Relaxed crystal structures

BaPr2MnS5 (I4/mcm), relaxed in r2SCAN:
{"group": "I4/mcm", "cell": {"a": 7.963, "c": 13.801}, "sites": [["Ba", "4a", 0, 0, 0.25], ["Pr", "8h", 0.1618, 0.6618, 0], ["Mn", "4b", 0, 0.5, 0.25], ["S", "4c", 0, 0, 0], ["S", "16l", 0.1509, 0.6509, 0.3658]]}

Ba3ZnMn2O6 (C2), relaxed in r2SCAN:
{"group": "C2", "cell": {"a": 10.028, "b": 5.921, "c": 6.871, "beta": 89.21}, "sites": [["Zn", "2a", 0, 0.395, 0], ["Mn", "4c", 0.1951, 0.7987, 0.3346], ["Ba", "2b", 0, 0.3391, 0.5], ["Ba", "4c", 0.1727, 0.8206, 0.8373], ["O", "4c", 0.1522, 0.2666, 0.8691], ["O", "4c", 0.0656, 0.6144, 0.2012], ["O", "4c", 0.7722, 0.084, 0.5368]]}

Ba3MgMn2O6 (C2), relaxed in r2SCAN:
{"group": "C2", "cell": {"a": 10.046, "b": 5.943, "c": 6.865, "beta": 89.5}, "sites": [["Mg", "2a", 0, 0.395, 0], ["Mn", "4c", 0.1965, 0.7876, 0.3323], ["Ba", "2b", 0, 0.3303, 0.5], ["Ba", "4c", 0.1732, 0.8154, 0.8344], ["O", "4c", 0.1501, 0.2553, 0.8694], ["O", "4c", 0.0681, 0.6001, 0.1991], ["O", "4c", 0.7727, 0.0738, 0.5381]]}

Ba3ZnMn2O6 (C2), relaxed in HSE06:
{"group": "C2", "cell": {"a": 10.173, "b": 5.967, "c": 6.836, "beta": 89.23}, "sites": [["Zn", "2a", 0, 0.395, 0], ["Mn", "4c", 0.2028, 0.7827, 0.3332], ["Ba", "2b", 0, 0.3321, 0.5], ["Ba", "4c", 0.1727, 0.8115, 0.8374], ["O", "4c", 0.1509, 0.2517, 0.8791], ["O", "4c", 0.0591, 0.6139, 0.2071], ["O", "4c", 0.7835, 0.081, 0.5434]]}

Ba3BeMn2O6 (C2), relaxed in r2SCAN:
{"group": "C2", "cell": {"a": 9.586, "b": 5.899, "c": 6.701, "beta": 87.97}, "sites": [["Be", "2a", 0, 0.41, 0], ["Mn", "4c", 0.1994, 0.7829, 0.3219], ["Ba", "2b", 0, 0.3306, 0.5], ["Ba", "4c", 0.1738, 0.8143, 0.8384], ["O", "4c", 0.1288, 0.2736, 0.881], ["O", "4c", 0.0733, 0.5899, 0.1747], ["O", "4c", 0.7711, 0.0599, 0.5295]]}

Ba2MnO3 (C2221), relaxed in r2SCANh:
{"group": "C222_1", "cell": {"a": 5.728, "b": 11.595, "c": 12.658}, "sites": [["Mn", "8c", 0.1944, 0.7461, 0.1711], ["Ba", "8c", 0.2129, 0.0451, 0.1499], ["Ba", "8c", 0.2045, 0.3546, 0.0731], ["O", "4b", 0, 0.8601, 0.25], ["O", "4b", 0, 0.2501, 0.25], ["O", "8c", 0.2252, 0.8458, 0.0377], ["O", "8c", 0.1815, 0.5782, 0.1333]]}

Ba2MnS3 (C2221), relaxed in r2SCAN:
{"group": "C222_1", "cell": {"a": 6.671, "b": 13.5, "c": 14.866}, "sites": [["Mn", "8c", 0.2066, 0.7478, 0.1626], ["Ba", "8c", 0.2107, 0.0447, 0.1555], ["Ba", "8c", 0.2112, 0.3524, 0.0726], ["S", "4b", 0, 0.8532, 0.25], ["S", "4b", 0, 0.2486, 0.25], ["S", "8c", 0.2213, 0.8497, 0.031], ["S", "8c", 0.1822, 0.5732, 0.1331]]}
